Relaxed structures from a DFT study of randomly placed Si atoms on Ti sites in TiC (Fm-3m); 5.8 per 100 lattice sites, or 12% of the Ti sites

They can include metastable forms, forms that only their symmetry keeps from distorting, and reference structures, such as a clean host or a free molecule. Many lattices were held, and may come from another functional. Learned potentials proposed many of the starting structures, and made any amorphous part.

A periodic cell (104 C, 12 Si and 92 Ti atoms), relaxed in PBEsol with the lattice free:
208
Lattice="6.4068 -8.5565 6.4014 -10.6886 -6.4226 0.0038 4.2747 -6.4151 -10.6695" pbc="T T T"
C -2.132 -8.56 -8.56
Si 2.13 -6.42 -8.565
C -4.278 -15.033 -8.538
Ti -4.289 -12.851 -8.53
C -2.143 -12.835 -8.534
Ti -0.002 -12.836 -8.544
C -4.274 -10.697 -8.523
Ti -2.138 -10.694 -8.518
C -0.002 -10.689 -8.536
Ti 2.147 -10.676 -8.535
Ti 0 -8.558 -8.512
Ti 4.274 -8.554 -8.538
C 2.131 -8.501 -8.537
C 4.212 -6.417 -8.542
C 6.41 -10.701 -6.466
C 2.132 -6.421 -6.458
Ti -2.144 -17.128 -6.405
C 0.002 -17.114 -6.411
Ti -4.276 -14.978 -6.397
C -2.141 -14.981 -6.405
Ti -0.001 -14.977 -6.409
C 2.149 -14.981 -6.42
C -4.278 -12.84 -6.392
Ti -2.138 -12.84 -6.375
C -0.001 -12.835 -6.4
Ti 2.14 -12.841 -6.409
C 4.284 -12.844 -6.415
Ti 6.411 -12.833 -6.412
C -6.41 -10.697 -6.388
Ti -4.271 -10.701 -6.381
C -2.139 -10.691 -6.364
Ti -0.005 -10.697 -6.387
C 2.135 -10.693 -6.399
Ti 4.272 -10.696 -6.404
Ti -2.132 -8.561 -6.362
Ti 2.138 -8.556 -6.395
C 4.269 -8.557 -6.405
Ti -0.002 -6.418 -6.394
Ti 4.269 -6.419 -6.402
Ti 2.141 -4.279 -6.399
C -4.268 -8.555 -6.308
C -0.011 -8.557 -6.326
C -0.006 -19.256 -4.265
Ti 2.131 -19.247 -4.264
C -2.135 -17.116 -4.266
Ti 0.02 -17.114 -4.263
C 2.2 -17.113 -4.265
Si 4.273 -17.114 -4.261
C 6.352 -17.109 -4.269
C -4.279 -14.974 -4.262
Ti -2.138 -14.981 -4.264
C 0.002 -14.971 -4.263
Ti 2.141 -14.984 -4.269
C 4.28 -15.038 -4.271
Ti 6.412 -14.98 -4.286
C 8.538 -14.974 -4.279
Ti 4.276 -12.861 -4.272
Ti -4.278 -12.83 -4.25
Ti 0.003 -12.826 -4.259
C 2.137 -12.843 -4.262
C 6.417 -12.847 -4.279
Ti 8.548 -12.835 -4.273
Ti -6.413 -10.705 -4.258
Ti 2.135 -10.701 -4.261
C 4.269 -10.702 -4.267
Ti 6.409 -10.694 -4.283
Si -4.267 -8.568 -4.255
C 2.068 -8.558 -4.256
Ti 4.256 -8.559 -4.263
C -0.015 -6.469 -4.265
C -4.272 -6.38 -4.26
Ti -2.153 -6.414 -4.259
Ti 2.128 -6.42 -4.278
C 4.267 -6.414 -4.264
Ti -0.013 -4.291 -4.264
C 2.139 -4.275 -4.259
C -2.138 -12.828 -4.195
C -4.268 -10.653 -4.242
Ti -2.139 -10.702 -4.207
C -0.013 -10.648 -4.246
C -6.323 -8.553 -4.172
C -2.159 -8.561 -4.151
Si -0.014 -8.557 -4.248
C -4.268 -8.559 -2.235
C -0.086 -8.565 -2.215
Ti -0.003 -19.252 -2.127
Ti -2.141 -17.114 -2.129
C 0.003 -17.114 -2.116
Ti 2.142 -17.116 -2.107
Ti -4.279 -14.976 -2.13
Ti 0.002 -14.977 -2.127
C 2.144 -14.982 -2.122
Ti 4.291 -14.984 -2.128
C 6.466 -14.982 -2.145
C -2.139 -14.914 -2.126
C 8.548 -12.89 -2.14
C -4.236 -12.833 -2.124
Si -2.142 -12.831 -2.125
C -0.047 -12.832 -2.124
Ti 2.127 -12.845 -2.117
C 4.274 -12.843 -2.129
Ti 6.415 -12.838 -2.139
C -6.407 -10.651 -2.129
Ti -4.276 -10.706 -2.125
Ti 0 -10.707 -2.125
C 2.124 -10.695 -2.128
Ti 4.27 -10.696 -2.132
C 6.412 -10.695 -2.138
C -8.49 -8.556 -2.132
Si -6.407 -8.557 -2.137
Si -2.158 -8.554 -2.132
Ti 2.124 -8.556 -2.123
C 4.26 -8.554 -2.122
C -6.412 -6.458 -2.139
C -2.152 -6.464 -2.136
Ti -4.283 -6.411 -2.144
Ti -0.01 -6.416 -2.138
C 2.128 -6.42 -2.135
Ti 4.28 -6.407 -2.13
Ti -2.143 -4.271 -2.134
C -0.003 -4.279 -2.132
Ti 2.141 -4.278 -2.118
Ti 0.012 -2.137 -2.133
C -2.144 -10.728 -2.032
C -2.142 -12.759 -0.079
C -6.411 -8.553 -0.068
C -2.149 -8.637 -0.102
C -2.136 -17.11 0.011
Ti -0.005 -17.114 0.034
C -4.282 -14.97 0.005
Ti -2.139 -14.954 0.001
C 0 -14.967 0.015
Ti 2.136 -14.976 0.016
C 4.269 -14.982 0.021
Ti -4.291 -12.837 0.007
Ti 0.002 -12.83 0.001
Ti 4.273 -12.833 -0.001
C 6.411 -12.841 -0.001
Ti -6.407 -10.697 -0.007
C -4.245 -10.694 -0.011
Si -2.145 -10.697 -0.007
C -0.039 -10.696 0.002
Ti 2.12 -10.697 0.008
C 4.261 -10.696 0.016
Ti 6.409 -10.693 0.004
Ti -8.554 -8.558 0.002
Ti -4.293 -8.56 -0.042
Ti -0.009 -8.566 -0.039
Ti 4.265 -8.559 0.021
C -8.554 -6.42 -0.001
Ti -6.417 -6.394 -0.004
C -4.279 -6.422 -0.022
Ti -2.144 -6.435 -0.014
C -0.007 -6.43 -0.009
Ti 2.129 -6.416 0.002
C 4.263 -6.416 0.011
Ti -4.28 -4.271 -0.009
C -2.143 -4.279 -0.004
Ti -0.004 -4.276 0.001
C -6.416 -4.219 0.003
Ti -2.157 -2.137 -0.003
C -0.007 -2.136 0
C 2.132 -12.834 0.065
C 2.127 -8.558 0.064
C 2.138 -4.277 0.054
Ti -2.127 -17.116 2.147
Ti -4.299 -14.976 2.14
C -2.143 -14.971 2.136
Ti -0.001 -14.966 2.138
C -4.286 -12.836 2.13
Ti -2.134 -12.827 2.108
C 0.046 -12.829 2.13
Si 2.133 -12.826 2.135
C 4.212 -12.833 2.137
C -6.476 -10.702 2.13
Ti -4.303 -10.693 2.121
C -2.141 -10.694 2.055
Ti 0.005 -10.694 2.139
C 2.131 -10.708 2.139
Ti 4.266 -10.698 2.138
C 6.406 -10.694 2.142
Ti -6.418 -8.556 2.112
C -4.275 -8.562 2.104
Ti -2.129 -8.564 2.097
C 0.058 -8.564 2.117
Si 2.13 -8.569 2.13
C -2.134 -6.425 2.12
Ti 0 -6.423 2.121
C 2.133 -6.416 2.129
Ti 4.256 -6.414 2.136
C 0.056 -4.283 2.129
Si 2.137 -4.292 2.126
C 4.186 -8.56 2.214
C 2.125 -12.831 4.212
Ti -2.137 -10.692 4.237
C 2.206 -8.563 4.19
C -4.349 -14.978 4.269
Ti -2.159 -14.968 4.265
Ti -4.284 -12.832 4.266
C -2.142 -12.832 4.256
Ti -0.013 -12.843 4.265
C 0.006 -10.701 4.307
Ti 2.133 -10.701 4.262
C 4.266 -10.653 4.27
Ti 0.016 -8.562 4.252
Si 4.266 -8.567 4.276
C 4.267 -6.468 4.265
Ti 6.401 -8.557 6.401

A periodic cell (104 C, 12 Si and 92 Ti atoms), relaxed in PBEsol with the lattice free:
208
Lattice="-10.6982 0.0028 -6.4165 -4.2747 8.5407 8.544 4.2688 8.5352 -8.5415" pbc="T T T"
C -6.425 8.538 -12.822
Ti -4.283 8.538 -12.807
C -6.431 6.404 -10.681
Ti -4.288 6.404 -10.677
Ti -6.429 8.537 -10.684
Ti -2.147 8.536 -10.677
C -0.004 8.539 -10.696
C -6.424 10.672 -10.676
Ti -4.285 10.665 -10.662
C -4.285 8.539 -10.617
C 2.127 8.537 -8.562
Ti -8.562 4.272 -8.547
C -6.416 4.276 -8.546
C -8.564 6.41 -8.548
Ti -6.43 6.418 -8.548
Ti -2.142 6.378 -8.517
C -4.283 6.467 -8.528
Ti -8.555 8.545 -8.549
Si -4.281 8.546 -8.523
C -2.195 8.523 -8.53
Ti -0.022 8.533 -8.548
C -6.377 8.551 -8.538
C -4.287 10.587 -8.471
C -8.56 10.677 -8.544
Ti -6.431 10.676 -8.546
Ti -2.145 10.665 -8.538
Ti -8.564 12.806 -8.549
C -6.423 12.799 -8.496
Ti -8.548 2.134 -6.415
C -6.393 2.133 -6.417
C -8.551 4.272 -6.414
Ti -6.398 4.281 -6.41
C -4.225 4.284 -6.412
Si -2.133 4.285 -6.411
Ti -8.561 6.413 -6.405
C -6.409 6.438 -6.407
Ti -0.005 6.375 -6.407
C 2.123 6.39 -6.41
Ti -4.297 6.465 -6.415
Ti -10.713 8.542 -6.386
C -8.563 8.549 -6.398
Ti -2.134 8.512 -6.409
C -0.022 8.521 -6.407
Ti 2.128 8.536 -6.414
Ti -6.424 8.584 -6.405
C -4.287 8.636 -6.417
Ti -8.556 10.678 -6.403
C -6.373 10.749 -6.396
Si -4.279 10.662 -6.4
C -2.193 10.662 -6.407
Ti -0.023 10.669 -6.411
C 2.126 10.674 -6.419
C -4.353 12.717 -6.403
Ti -10.693 12.803 -6.412
C -8.506 12.805 -6.407
Si -6.419 12.791 -6.396
Ti -2.162 12.808 -6.407
Ti -8.564 14.945 -6.414
C -6.418 14.876 -6.41
C -2.148 6.335 -6.344
C -2.143 4.273 -4.378
Ti -10.695 2.136 -4.283
C -8.545 2.136 -4.273
Ti -6.396 2.136 -4.285
C -4.207 2.153 -4.303
C -10.696 4.276 -4.279
Ti -8.553 4.269 -4.278
C -6.404 4.281 -4.279
Ti -4.272 4.303 -4.293
Ti -0.007 4.266 -4.278
Ti -10.7 6.399 -4.274
C -8.558 6.414 -4.269
Ti -6.406 6.424 -4.277
Si -2.142 6.41 -4.285
C -0.066 6.395 -4.275
Ti 2.115 6.404 -4.272
C -4.218 6.493 -4.283
Ti -8.573 8.546 -4.263
Si -4.29 8.547 -4.274
C -2.215 8.459 -4.273
Ti -0.027 8.532 -4.269
C 2.121 8.535 -4.271
C -6.378 8.552 -4.264
C -4.289 10.582 -4.333
Ti -2.154 10.639 -4.279
Ti -10.738 10.675 -4.271
C -8.572 10.675 -4.261
C -0.018 10.665 -4.274
Ti 2.13 10.669 -4.278
C -10.714 12.798 -4.275
Ti -8.565 12.809 -4.272
C -6.423 12.796 -4.306
Ti -4.288 12.773 -4.269
C -2.157 12.796 -4.279
Ti -0.015 12.804 -4.28
Ti -10.704 14.943 -4.276
C -8.559 14.94 -4.273
Ti -6.422 14.937 -4.273
C -4.284 14.928 -4.284
C -10.785 8.543 -4.2
Ti -6.439 10.676 -4.247
Ti -4.275 2.138 -2.155
C -2.137 2.139 -2.224
Ti -0.002 2.133 -2.166
C -4.272 4.28 -2.162
Ti -2.142 4.273 -2.187
C -0.009 4.269 -2.158
C -2.146 6.399 -2.198
C -12.773 8.543 -2.212
C -4.295 8.545 -2.177
C -6.414 2.132 -2.136
Ti -10.693 4.281 -2.128
C -8.554 4.268 -2.132
Ti -6.413 4.27 -2.142
Ti -12.831 6.403 -2.149
Ti -8.559 6.407 -2.135
C -6.417 6.42 -2.135
Ti -4.283 6.411 -2.14
Ti -0.009 6.407 -2.135
C -10.696 6.454 -2.142
Si -10.706 8.545 -2.142
C -8.617 8.546 -2.13
Ti -6.446 8.544 -2.112
Ti -2.146 8.538 -2.115
C -0.014 8.534 -2.124
C -10.713 10.627 -2.14
Ti -8.576 10.677 -2.13
C -6.429 10.672 -2.074
Ti -4.293 10.664 -2.129
C -2.157 10.659 -2.136
Ti -0.01 10.666 -2.13
Ti -10.708 12.795 -2.14
C -8.562 12.808 -2.125
Ti -6.425 12.807 -2.125
C -4.291 12.794 -2.134
Ti -2.146 12.8 -2.14
C -0.007 12.801 -2.134
C -6.426 14.937 -2.122
Ti -4.285 14.941 -2.141
C -2.146 14.944 -2.148
Ti -0.005 14.94 -2.141
C -10.689 8.538 -0.061
C -4.281 2.136 -0.013
Ti -2.137 2.134 -0.028
C 0.002 2.134 -0.015
Ti -8.555 4.241 0
C -6.424 4.27 0.004
Ti -4.276 4.271 -0.005
C -2.142 4.271 -0.022
Ti -0.002 4.265 -0.007
C -12.824 6.406 -0.013
Ti -10.692 6.396 -0.008
C -8.557 6.398 0.005
Ti -6.423 6.421 0.004
C -4.283 6.423 -0.004
Ti -2.143 6.401 -0.016
C -0.007 6.408 0.007
Ti -12.825 8.541 -0.028
Ti -8.555 8.542 0.012
Ti -4.285 8.542 -0.018
C -12.824 10.673 -0.018
Ti -10.677 10.677 -0.001
C -8.495 10.684 0.015
Si -6.406 10.685 0.01
Ti -2.173 10.671 0.007
C -0.018 10.666 0.017
Ti -8.562 12.832 0.009
Ti -4.279 12.801 0.003
C -2.156 12.795 0.003
C -4.291 14.926 0.005
Ti -2.143 14.941 -0.001
C -0.003 14.938 0
C -2.153 8.539 0.053
C -6.412 8.622 0.084
C -4.35 10.673 0.051
C -6.42 12.735 0.084
C -4.289 4.281 2.128
Ti -2.14 4.283 2.128
Ti -8.564 6.373 2.133
Ti -4.275 6.438 2.13
C -6.414 6.47 2.131
C -2.144 6.46 2.128
C -12.82 8.54 2.122
Ti -10.676 8.528 2.113
C -8.493 8.547 2.129
Si -6.389 8.545 2.135
Si -2.154 8.542 2.127
C -4.265 8.621 2.125
C -2.228 10.605 2.135
Ti -8.512 10.687 2.129
C -6.295 10.674 2.137
Si -4.284 10.668 2.126
C -4.342 12.743 2.132
Ti -2.17 12.783 2.138
C -6.393 8.627 4.172
Si -6.401 10.681 4.246
C -4.34 10.681 4.203
C -2.14 4.274 4.269
Ti -6.418 6.423 4.259
C -4.272 6.422 4.256
C -10.681 8.538 4.261
Ti -8.549 8.544 4.252
Ti -4.241 8.54 4.256
Ti -2.163 10.674 4.279
C -2.158 12.796 4.271
Ti -6.413 8.544 6.37
C -4.273 8.544 6.383
Ti -4.274 8.544 8.536

A periodic cell (104 C, 12 Si and 92 Ti atoms), relaxed in PBEsol with the lattice free:
208
Lattice="-0.0013 -8.5443 8.5559 -4.2675 8.5399 8.5521 -12.8142 -2.1389 -2.1399" pbc="T T T"
C -8.547 -2.14 -0.056
Ti -12.811 -4.26 -0.01
C -12.805 -2.08 -0.011
Ti -10.675 -2.137 0.005
Si -12.806 0.002 0.007
Ti -8.565 -0.002 0.015
Ti -12.815 -6.416 2.15
C -12.814 -4.274 2.144
Ti -10.674 -4.272 2.14
Ti -6.412 -4.271 2.137
Ti -12.816 -2.144 2.133
C -10.675 -2.137 2.131
Ti -8.543 -2.137 2.127
C -6.416 -2.136 2.132
Ti -4.274 -2.137 2.134
C -2.132 -2.135 2.135
C -12.809 -0.004 2.08
Ti -10.678 -0.005 2.116
Ti -6.407 -0.001 2.139
C -4.266 0 2.131
Ti -2.129 0.003 2.116
C -14.944 2.125 2.134
Ti -12.812 2.128 2.132
C -10.676 2.13 2.134
Ti -8.538 2.135 2.142
C -6.402 2.132 2.145
C -8.544 -4.271 2.196
C -8.546 -0.007 2.196
Ti -12.793 -0.006 4.249
Ti -12.809 -8.546 4.29
C -12.809 -6.422 4.325
Ti -10.682 -6.411 4.276
C -8.555 -6.361 4.279
Ti -12.802 -4.285 4.274
C -10.63 -4.281 4.282
Si -8.551 -4.266 4.286
C -6.478 -4.274 4.278
Ti -4.292 -4.276 4.276
C -2.141 -4.276 4.278
C -12.812 -2.143 4.28
Ti -10.678 -2.141 4.278
C -8.549 -2.144 4.272
Ti -6.42 -2.138 4.274
C -4.279 -2.138 4.279
Ti -2.135 -2.137 4.294
C -14.941 -0.011 4.329
C -10.633 -0.005 4.271
Si -8.557 -0.02 4.277
C -6.473 -0.006 4.28
Ti -4.283 -0.001 4.28
C -2.136 0 4.272
Ti -14.943 2.125 4.275
C -12.81 2.132 4.314
Ti -10.685 2.144 4.272
C -8.548 2.07 4.28
Ti -6.409 2.129 4.298
C -4.271 2.132 4.283
Ti -2.133 2.128 4.293
C -14.935 4.269 4.282
Ti -12.812 4.265 4.286
Ti -8.546 4.252 4.278
C -6.413 4.269 4.282
Ti -4.271 4.272 4.28
Ti -12.782 -10.652 6.421
C -8.623 -8.611 6.424
Si -10.672 -8.544 6.416
Ti -6.42 -8.538 6.416
C -10.744 -6.474 6.414
C -2.122 -6.46 6.421
Si -12.808 -6.408 6.424
Ti -8.575 -6.434 6.417
C -6.421 -6.415 6.415
Ti -4.268 -6.41 6.416
C -12.882 -4.347 6.418
Ti -10.705 -4.303 6.418
C -8.559 -4.282 6.356
Ti -6.414 -4.273 6.415
C -4.265 -4.275 6.418
Ti -2.13 -4.293 6.412
C -14.941 -2.141 6.413
Ti -12.821 -2.147 6.416
C -10.689 -2.149 6.413
Ti -8.549 -2.14 6.407
C -6.412 -2.135 6.41
Ti -4.265 -2.136 6.416
Si -14.946 -0.018 6.407
Ti -10.707 -0.007 6.411
C -8.559 -0.008 6.354
Ti -6.408 0 6.417
C -4.269 0.001 6.425
Ti -2.133 -0.005 6.419
C -12.89 0.064 6.404
C -14.874 2.056 6.412
Si -12.817 2.133 6.412
C -10.741 2.127 6.411
Ti -8.56 2.126 6.41
Ti -4.272 2.133 6.424
C -12.818 4.247 6.419
Ti -14.927 4.27 6.413
Ti -10.687 4.261 6.41
C -8.553 4.269 6.41
Ti -6.406 4.287 6.417
C -4.261 4.269 6.423
C -12.716 -8.455 6.503
C -2.126 -2.143 6.471
C -6.41 2.137 6.475
C -10.738 -8.549 8.504
C -6.42 -8.547 8.548
Ti -4.264 -8.542 8.546
C -2.112 -8.531 8.501
C -12.812 -6.476 8.506
C -8.556 -6.418 8.55
Ti -8.542 -4.273 8.532
C -6.397 -4.268 8.549
Ti -14.944 -2.142 8.547
C -8.539 -2.137 8.547
Ti -6.388 -2.12 8.547
Si -2.126 -2.135 8.549
C -14.947 -0.011 8.498
Ti -12.817 -0.009 8.55
C -10.684 -0.005 8.546
Ti -8.541 -0.003 8.533
C -12.81 2.128 8.502
C -8.483 2.131 8.546
Si -6.397 2.136 8.55
C -6.391 4.211 8.549
C -14.937 4.267 8.546
C -10.682 4.267 8.542
Ti -8.54 4.268 8.546
Ti -10.688 6.406 8.527
C -8.54 6.407 8.54
Ti -6.399 6.395 8.549
C -4.256 6.418 8.55
Ti -10.683 -6.416 8.559
Ti -6.407 -6.41 8.555
C -4.246 -6.407 8.552
Ti -2.102 -6.385 8.56
Ti -12.817 -4.302 8.559
C -10.688 -4.288 8.55
Ti -4.244 -4.271 8.554
C -2.054 -4.203 8.555
C -12.82 -2.148 8.555
Ti -10.687 -2.144 8.565
C -4.201 -2.134 8.554
Ti -4.265 0.007 8.556
C -6.399 0.059 8.554
Ti -14.945 2.126 8.553
Ti -10.663 2.128 8.551
C -4.251 2.134 8.554
Ti -12.809 4.259 8.558
Ti -4.242 4.265 8.554
C -2.13 -2.14 10.639
C -6.397 2.133 10.629
Ti -4.25 -6.408 10.691
C -2.071 -6.405 10.69
Ti -14.946 -4.277 10.68
C -12.81 -4.276 10.699
Ti -10.676 -4.276 10.701
C -8.542 -4.275 10.69
Ti -6.406 -4.277 10.689
C -4.256 -4.271 10.689
Ti -2.128 -4.275 10.697
C -14.944 -2.142 10.698
Ti -12.808 -2.142 10.719
Ti -8.541 -2.138 10.69
C -6.406 -2.135 10.693
Ti -4.267 -2.135 10.695
Ti -14.944 -0.006 10.695
C -12.809 -0.006 10.698
Ti -10.673 -0.006 10.693
C -8.539 -0.006 10.688
Ti -6.405 -0.005 10.705
C -4.263 0 10.688
C -14.944 2.131 10.691
Ti -12.81 2.13 10.672
C -10.676 2.131 10.69
Ti -8.539 2.13 10.688
Ti -4.264 2.132 10.689
C -8.541 4.266 10.686
Ti -6.4 4.269 10.685
C -4.259 4.266 10.686
C -10.681 -2.139 10.756
C -10.688 -4.234 12.839
Ti -14.939 -2.136 12.834
Si -10.693 -2.133 12.841
C -8.61 -2.142 12.837
Ti -6.428 -2.137 12.839
C -4.278 -2.134 12.835
Ti -12.815 0.016 12.828
C -10.685 -0.048 12.835
Ti -8.542 -0.007 12.832
Ti -4.27 -0.004 12.833
Ti -10.684 2.115 12.834
C -8.542 2.127 12.829
Ti -6.403 2.13 12.812
C -4.27 2.128 12.839
C -12.748 -2.135 12.906
C -14.949 -0.003 12.875
C -6.408 -0.003 12.888
C -10.766 -2.139 14.894
C -14.874 -2.077 14.968
Si -12.821 -2.131 14.97
Ti -8.566 -2.136 14.963
C -6.415 -2.08 14.973
Ti -4.266 -2.134 14.973
C -8.497 -0.006 14.967
Si -6.393 0.002 14.983
C -4.304 0.006 14.982
